Relaxed crystal structures

HfCo3 (R-3m), relaxed in r2SCAN:
{"group": "R-3m", "cell": {"a": 4.802, "c": 23.608}, "sites": [["Hf", "3a", 0, 0, 0], ["Hf", "6c", 0, 0, 0.1401], ["Co", "3b", 0, 0, 0.5], ["Co", "6c", 0, 0, 0.331], ["Co", "18h", 0.4992, 0.5008, 0.0835]]}

ZrCo3 (R-3m), relaxed in r2SCAN:
{"group": "R-3m", "cell": {"a": 4.833, "c": 23.769}, "sites": [["Zr", "3a", 0, 0, 0], ["Zr", "6c", 0, 0, 0.1401], ["Co", "3b", 0, 0, 0.5], ["Co", "6c", 0, 0, 0.3308], ["Co", "18h", 0.4985, 0.5015, 0.0831]]}

Co3Ga (P4/mmm), relaxed in r2SCAN:
{"group": "P4/mmm", "cell": {"a": 4.002, "c": 2.868}, "sites": [["Ga", "1a", 0, 0, 0], ["Co", "1c", 0.5, 0.5, 0], ["Co", "2e", 0, 0.5, 0.5]]}

Co3Ga (P4/mmm), relaxed in r2SCAN:
{"group": "P4/mmm", "cell": {"a": 2.85, "c": 5.67}, "sites": [["Ga", "1a", 0, 0, 0], ["Co", "1b", 0, 0, 0.5], ["Co", "2h", 0.5, 0.5, 0.263]]}

Co3Be (P4/mmm), relaxed in r2SCAN:
{"group": "P4/mmm", "cell": {"a": 2.721, "c": 5.342}, "sites": [["Be", "1a", 0, 0, 0], ["Co", "1b", 0, 0, 0.5], ["Co", "2h", 0.5, 0.5, 0.2362]]}

Co3Ge (P4/mmm), relaxed in r2SCAN:
{"group": "P4/mmm", "cell": {"a": 3.987, "c": 2.904}, "sites": [["Ge", "1a", 0, 0, 0], ["Co", "1c", 0.5, 0.5, 0], ["Co", "2e", 0, 0.5, 0.5]]}
